Relaxed point defects in Ti2SiC (P63/mmc)

Each is one defect in a periodic cell, named by the atoms that it adds and removes. Nearby atoms may have rearranged, and its site needn't be the most stable one. Unless it was free, the lattice is the bulk crystal's, which may come from another functional.

Nb in place of one Ti atom (C24NbSi24Ti47), relaxed in r2SCAN:
96
Lattice="-9.1367 -5.2751 0 9.1367 -5.2751 0 0 0 12.805" pbc="T T T"
C -6.092 -5.275 0.005
C -3.047 -5.274 0.006
C 0 -5.276 0.005
C 3.047 -5.274 0.006
C 6.092 -5.275 0.005
C -4.567 -2.637 0.006
C -1.523 -2.64 0.006
C 1.523 -2.64 0.006
C 4.567 -2.637 0.006
Ti -1.518 -9.668 1.166
Ti 1.518 -9.668 1.166
Ti -3.044 -7.035 1.174
Ti 0 -7.039 1.166
Ti 3.044 -7.035 1.174
Ti -4.57 -4.395 1.179
Ti -1.523 -4.397 1.179
Ti 1.523 -4.397 1.179
Ti 4.57 -4.395 1.179
Ti -3.044 -1.758 1.179
Ti 0 -1.756 1.174
Ti 3.044 -1.758 1.179
Si -3.039 -8.793 3.199
Si 0 -8.792 3.201
Si 3.039 -8.793 3.199
Si -4.566 -6.156 3.199
Si -1.519 -6.159 3.199
Si 1.519 -6.159 3.199
Si 4.566 -6.156 3.199
Si -7.616 -6.149 3.199
Si 7.616 -6.149 3.199
Si -3.046 -3.517 3.2
Si 0 -3.514 3.199
Si 3.046 -3.517 3.2
Ti -3.045 -7.034 5.226
Ti 0 -7.03 5.229
Ti 3.045 -7.034 5.226
Ti -7.611 -4.397 5.229
Ti -4.567 -4.396 5.222
Ti -1.523 -4.395 5.222
Ti 1.523 -4.395 5.222
Ti 4.567 -4.396 5.222
Ti 7.611 -4.397 5.229
Ti -3.046 -1.759 5.222
Ti 0 -1.757 5.226
Ti 3.046 -1.759 5.222
C -1.535 -7.906 6.396
C 1.535 -7.906 6.396
C -6.089 -5.277 6.397
C -3.047 -5.273 6.397
C 0 -5.272 6.397
C 3.047 -5.273 6.397
C 6.089 -5.277 6.397
C -4.566 -2.637 6.397
C -1.524 -2.64 6.397
C 1.524 -2.64 6.397
C 4.566 -2.637 6.397
C 0 -0.014 6.396
Nb 0 -8.792 7.642
Ti -4.569 -6.154 7.573
Ti 4.569 -6.154 7.573
Ti -1.529 -6.141 7.577
Ti 1.529 -6.141 7.577
Ti -6.076 -3.517 7.577
Ti -3.046 -3.517 7.574
Ti 0 -3.518 7.573
Ti 3.046 -3.517 7.574
Ti 6.076 -3.517 7.577
Ti -1.531 -0.892 7.577
Ti 1.531 -0.892 7.577
Si -3.061 -7.025 9.609
Si 3.061 -7.025 9.609
Si 0 -6.935 9.613
Si -7.529 -4.445 9.613
Si -4.563 -4.398 9.605
Si -1.524 -4.39 9.605
Si 1.524 -4.39 9.605
Si 4.563 -4.398 9.605
Si 7.529 -4.445 9.613
Si -3.05 -1.762 9.605
Si 0 -1.776 9.609
Si 3.05 -1.762 9.605
Ti 0 -8.792 11.595
Ti -4.572 -6.152 11.637
Ti 4.572 -6.152 11.637
Ti -1.528 -6.148 11.635
Ti 1.528 -6.148 11.635
Ti -6.083 -3.515 11.635
Ti -3.046 -3.517 11.635
Ti 0 -3.521 11.637
Ti 3.046 -3.517 11.635
Ti 6.083 -3.515 11.635
Ti -1.525 -0.887 11.635
Ti 1.525 -0.887 11.635
C 0 -10.547 12.793
C -1.52 -7.914 12.793
C 1.52 -7.914 12.793

Nb in place of one Si atom (C24NbSi23Ti48), relaxed in r2SCAN:
96
Lattice="-9.1367 -5.2751 0 9.1367 -5.2751 0 0 0 12.805" pbc="T T T"
C 4.562 -7.911 0.041
C -3.046 -5.277 0.018
C 3.044 -5.281 0.041
C -1.524 -2.636 0.024
C 1.521 -2.637 0.018
C 4.569 -2.639 0.024
Ti -1.504 -9.66 1.071
Ti -0.014 -7.04 1.072
Ti -7.627 -4.405 1.072
Ti 2.998 -7.061 1.201
Ti -6.102 -7.025 1.185
Ti -3.022 -7.045 1.164
Ti 6.105 -7.017 1.203
Ti -4.575 -4.402 1.193
Ti -1.521 -4.41 1.185
Ti 1.514 -4.398 1.193
Ti 4.59 -4.392 1.203
Ti 0.002 -1.732 1.164
Si -2.825 -8.798 3.202
Nb 0.21 -8.671 3.202
Si -1.409 -6.259 3.202
Si -4.568 -6.201 3.202
Si 1.379 -6.166 3.202
Si 4.51 -6.188 3.202
Si -7.647 -6.004 3.202
Si 7.719 -5.96 3.202
Si -6.173 -3.636 3.202
Si -3.016 -3.494 3.202
Si -0.04 -3.493 3.202
Si 3.081 -3.502 3.202
Ti 2.998 -7.061 5.203
Ti -6.102 -7.025 5.22
Ti -3.022 -7.045 5.241
Ti 6.105 -7.017 5.201
Ti -4.575 -4.402 5.211
Ti -1.521 -4.41 5.22
Ti 1.514 -4.398 5.211
Ti 4.59 -4.392 5.201
Ti 0.002 -1.732 5.241
Ti -1.504 -9.66 5.333
Ti -0.014 -7.04 5.332
Ti -7.627 -4.405 5.332
C 4.562 -7.911 6.363
C -6.079 -5.283 6.432
C -3.046 -5.277 6.386
C -0.001 -5.26 6.432
C 3.044 -5.281 6.363
C 6.089 -5.276 6.414
C -1.524 -2.636 6.381
C 1.521 -2.637 6.386
C 4.569 -2.639 6.381
C -1.535 -7.909 6.49
C 1.523 -7.913 6.481
C -0.003 -0.012 6.49
Ti 4.556 -6.162 7.542
Ti -3.05 -3.512 7.546
Ti 3.047 -3.523 7.546
Ti -4.562 -6.16 7.569
Ti -1.535 -6.131 7.613
Ti 1.542 -6.131 7.595
Ti -6.062 -3.512 7.595
Ti -0.002 -3.508 7.569
Ti 6.058 -3.52 7.607
Ti -1.543 -0.906 7.607
Ti 1.537 -0.901 7.613
Ti -0.001 -8.792 7.671
Si 6.018 -7.07 9.605
Si -3.078 -7.024 9.605
Si 0.018 -6.97 9.605
Si 3.092 -7.006 9.605
Si -7.55 -4.412 9.605
Si -4.508 -4.413 9.605
Si 4.5 -4.441 9.605
Si 7.552 -4.432 9.605
Si -1.543 -4.319 9.605
Si 1.538 -4.335 9.605
Si -0.008 -1.792 9.605
Si 3.102 -1.814 9.605
Ti -0.001 -8.792 11.538
Ti -4.562 -6.16 11.641
Ti -1.535 -6.131 11.596
Ti 1.541 -6.131 11.615
Ti -6.062 -3.512 11.614
Ti -0.002 -3.508 11.641
Ti 6.058 -3.521 11.603
Ti -1.543 -0.906 11.603
Ti 1.537 -0.901 11.596
Ti 4.555 -6.162 11.668
Ti -3.051 -3.512 11.664
Ti 3.047 -3.524 11.664
C -1.535 -7.91 12.719
C 1.523 -7.913 12.728
C -0.004 -0.013 12.719
C -6.079 -5.283 12.777
C -0.001 -5.26 12.777
C 6.089 -5.277 12.796

Nb in place of one C atom (C23NbSi24Ti48), relaxed in r2SCAN:
96
Lattice="-9.1367 -5.2751 0 9.1367 -5.2751 0 0 0 12.805" pbc="T T T"
Nb -7.787 -4.507 0.988
Ti -0.032 -7.108 1.13
Ti 2.993 -7.085 1.079
Ti -3.109 -6.999 1.132
Ti -1.525 -4.462 1.091
Ti -4.625 -4.383 1.128
Ti 1.485 -4.446 1.125
Ti 4.489 -4.376 1.134
Ti 2.979 -1.766 1.106
Ti -0.014 -1.887 1.16
Ti -3.053 -1.809 1.158
Ti 7.39 -4.38 1.269
Ti 2.316 -8.871 3.113
Si -0.19 -8.893 3.175
Si -3.286 -8.503 3.177
Si 4.463 -7.751 3.169
Si -1.435 -6.269 3.168
Si 1.511 -6.209 3.164
Si -7.666 -6.111 3.181
Si -4.767 -6.091 3.168
Si 5.472 -5.597 3.168
Si -2.912 -4.045 3.169
Si -0.037 -3.582 3.178
Si 2.871 -3.476 3.168
Si -1.261 -0.891 3.166
Ti -0.011 -7.108 5.2
Ti -3.1 -7.007 5.207
Ti -1.526 -4.459 5.245
Ti -4.621 -4.387 5.206
Ti 1.483 -4.438 5.204
Ti 4.503 -4.378 5.204
Ti 7.499 -4.442 5.16
Ti -3.075 -1.819 5.187
Ti -0.031 -1.813 5.223
Ti 2.986 -1.752 5.226
Ti 2.997 -7.079 5.251
Ti -7.711 -4.466 5.31
C 1.481 -7.952 6.439
C -1.579 -7.949 6.355
C -6.138 -5.305 6.434
C -3.095 -5.287 6.396
C -0.028 -5.33 6.389
C 3.006 -5.304 6.38
C 6.03 -5.306 6.377
C 9.056 -5.321 6.402
C -4.608 -2.666 6.43
C -1.554 -2.684 6.382
C 1.483 -2.674 6.394
C 4.52 -2.647 6.376
Ti -1.564 -6.2 7.548
Ti 7.548 -6.191 7.536
Ti 6.045 -3.546 7.532
Ti -0.085 -8.827 7.566
Ti -4.605 -6.178 7.564
Ti 1.48 -6.183 7.57
Ti 4.529 -6.17 7.551
Ti -0.04 -3.555 7.563
Ti -6.132 -3.549 7.598
Ti -3.073 -3.54 7.565
Ti 3.005 -3.548 7.552
Ti 1.47 -0.925 7.593
Si 1.375 -9.737 9.57
Si -3.071 -7.106 9.572
Si -0.091 -7.04 9.565
Si 3.044 -7.032 9.571
Si 6.074 -7.023 9.583
Si -1.533 -4.458 9.573
Si 7.549 -4.476 9.576
Si -4.556 -4.419 9.571
Si 1.477 -4.403 9.57
Si 4.549 -4.394 9.572
Si -0.094 -1.756 9.573
Si 3.047 -1.833 9.562
Ti -0.095 -8.777 11.548
Ti -6.132 -3.552 11.529
Ti 1.53 -0.962 11.507
Ti -4.596 -6.178 11.578
Ti -1.568 -6.197 11.599
Ti 1.48 -6.176 11.569
Ti 4.539 -6.166 11.604
Ti 7.556 -6.185 11.624
Ti 3.01 -3.552 11.589
Ti -3.061 -3.531 11.59
Ti -0.036 -3.544 11.582
Ti 6.052 -3.549 11.621
C 1.475 -7.94 12.673
C -6.126 -5.311 12.689
C -3.098 -5.282 12.744
C -0.03 -5.329 12.75
C -4.606 -2.665 12.711
C 1.482 -2.678 12.743
C -1.587 -7.953 12.793
C 3.004 -5.309 12.758
C 6.044 -5.301 12.777
C -1.541 -2.671 12.77
C 4.518 -2.648 12.765
